Relaxed surfaces of Pt3Ag (R-3m)

Miller indices refer to the conventional cell with roughly a = 2.8 Å, c = 56.3 Å. A slab's termination, or an adsorbate's site, needn't be the most stable one. Unless it was free, the lattice is the bulk crystal's, which may come from another functional.

A (0001) slab (2 Ag and 6 Pt atoms), relaxed in RPBE with the first 4 atoms held:
8
Lattice="2.8202 0 0 -1.4101 2.4424 0 0 0 30.997" pbc="T T F"
Pt 0 1.628 11.967
Pt 0 0 14.279
Pt 1.41 0.814 16.59
Pt 0 1.628 18.931
Ag 0 0 7.2
Pt 1.41 0.814 9.621
Ag 0 0 21.366
Pt 1.41 0.814 23.778

A (0001) slab with CO added as an adsorbate (8 Ag, 1 C, 1 O and 24 Pt atoms), relaxed in RPBE with the first 24 atoms held:
34
Lattice="5.6404 0 0 -2.8202 4.8848 0 0 0 30.997" pbc="T T F"
Ag 0 0 5.95
Ag 2.82 0 5.95
Ag -1.41 2.442 5.95
Ag 1.41 2.442 5.95
Pt 1.41 0.814 8.371
Pt 4.23 0.814 8.371
Pt 0 3.257 8.371
Pt 2.82 3.257 8.371
Pt 0 1.628 10.717
Pt 2.82 1.628 10.717
Pt -1.41 4.071 10.717
Pt 1.41 4.071 10.717
Pt 0 0 13.029
Pt 2.82 0 13.029
Pt -1.41 2.442 13.029
Pt 1.41 2.442 13.029
Pt 1.41 0.814 15.34
Pt 4.23 0.814 15.34
Pt 0 3.257 15.34
Pt 2.82 3.257 15.34
Pt 0 1.628 17.681
Pt 2.82 1.628 17.681
Pt -1.41 4.071 17.681
Pt 1.41 4.071 17.681
Ag 0.002 0.002 20.105
Ag -1.406 2.44 20.105
Ag 1.409 2.44 20.105
Ag 0.002 4.884 20.119
Pt 2.823 3.255 22.483
Pt 1.383 0.83 22.6
Pt 4.264 0.83 22.6
Pt 0.003 3.22 22.6
C 0.003 4.883 23.894
O 0.003 4.883 25.085

A (0001) slab with CO added as an adsorbate (8 Ag, 1 C, 1 O and 24 Pt atoms), relaxed in RPBE with the first 24 atoms held:
34
Lattice="5.6404 0 0 -2.8202 4.8848 0 0 0 30.997" pbc="T T F"
Ag 0 0 5.95
Ag 2.82 0 5.95
Ag -1.41 2.442 5.95
Ag 1.41 2.442 5.95
Pt 1.41 0.814 8.371
Pt 4.23 0.814 8.371
Pt 0 3.257 8.371
Pt 2.82 3.257 8.371
Pt 0 1.628 10.717
Pt 2.82 1.628 10.717
Pt -1.41 4.071 10.717
Pt 1.41 4.071 10.717
Pt 0 0 13.029
Pt 2.82 0 13.029
Pt -1.41 2.442 13.029
Pt 1.41 2.442 13.029
Pt 1.41 0.814 15.34
Pt 4.23 0.814 15.34
Pt 0 3.257 15.34
Pt 2.82 3.257 15.34
Pt 0 1.628 17.681
Pt 2.82 1.628 17.681
Pt -1.41 4.071 17.681
Pt 1.41 4.071 17.681
Ag 2.818 0.004 20.11
Ag 5.638 0.002 20.11
Ag 1.409 2.445 20.109
Ag 4.227 2.444 20.11
Pt -0.002 3.26 22.494
Pt 1.376 0.8 22.61
Pt 4.26 0.8 22.611
Pt 2.818 3.297 22.609
C 2.818 1.631 23.906
O 2.818 1.632 25.097

A (0001) slab with CO added as an adsorbate (8 Ag, 1 C, 1 O and 24 Pt atoms), relaxed in RPBE with the first 24 atoms held:
34
Lattice="5.6404 0 0 -2.8202 4.8848 0 0 0 30.997" pbc="T T F"
Ag 0 0 5.95
Ag 2.82 0 5.95
Ag -1.41 2.442 5.95
Ag 1.41 2.442 5.95
Pt 1.41 0.814 8.371
Pt 4.23 0.814 8.371
Pt 0 3.257 8.371
Pt 2.82 3.257 8.371
Pt 0 1.628 10.717
Pt 2.82 1.628 10.717
Pt -1.41 4.071 10.717
Pt 1.41 4.071 10.717
Pt 0 0 13.029
Pt 2.82 0 13.029
Pt -1.41 2.442 13.029
Pt 1.41 2.442 13.029
Pt 1.41 0.814 15.34
Pt 4.23 0.814 15.34
Pt 0 3.257 15.34
Pt 2.82 3.257 15.34
Pt 0 1.628 17.681
Pt 2.82 1.628 17.681
Pt -1.41 4.071 17.681
Pt 1.41 4.071 17.681
Ag 1.392 2.432 20.108
Ag 4.22 2.437 20.105
Ag -0.011 4.878 20.115
Ag 2.811 4.878 20.105
Pt 4.236 0.817 22.516
Pt 2.745 3.213 22.504
Pt 1.357 0.816 22.641
Pt -0.025 3.21 22.641
C -0.68 4.492 24.056
O -0.655 4.507 25.234

A (0001) slab with CO added as an adsorbate (8 Ag, 1 C, 1 O and 24 Pt atoms), relaxed in RPBE with the first 24 atoms held:
34
Lattice="5.6404 0 0 -2.8202 4.8848 0 0 0 30.997" pbc="T T F"
Ag 0 0 5.95
Ag 2.82 0 5.95
Ag -1.41 2.442 5.95
Ag 1.41 2.442 5.95
Pt 1.41 0.814 8.371
Pt 4.23 0.814 8.371
Pt 0 3.257 8.371
Pt 2.82 3.257 8.371
Pt 0 1.628 10.717
Pt 2.82 1.628 10.717
Pt -1.41 4.071 10.717
Pt 1.41 4.071 10.717
Pt 0 0 13.029
Pt 2.82 0 13.029
Pt -1.41 2.442 13.029
Pt 1.41 2.442 13.029
Pt 1.41 0.814 15.34
Pt 4.23 0.814 15.34
Pt 0 3.257 15.34
Pt 2.82 3.257 15.34
Pt 0 1.628 17.681
Pt 2.82 1.628 17.681
Pt -1.41 4.071 17.681
Pt 1.41 4.071 17.681
Ag 0.009 0.005 20.125
Ag 2.811 0.005 20.125
Ag -1.41 2.442 20.098
Ag 1.41 2.431 20.125
Pt 4.23 0.817 22.52
Pt -0.003 3.255 22.52
Pt 2.823 3.255 22.52
Pt 1.41 0.814 22.695
C 1.41 0.814 24.565
O 1.41 0.814 25.719
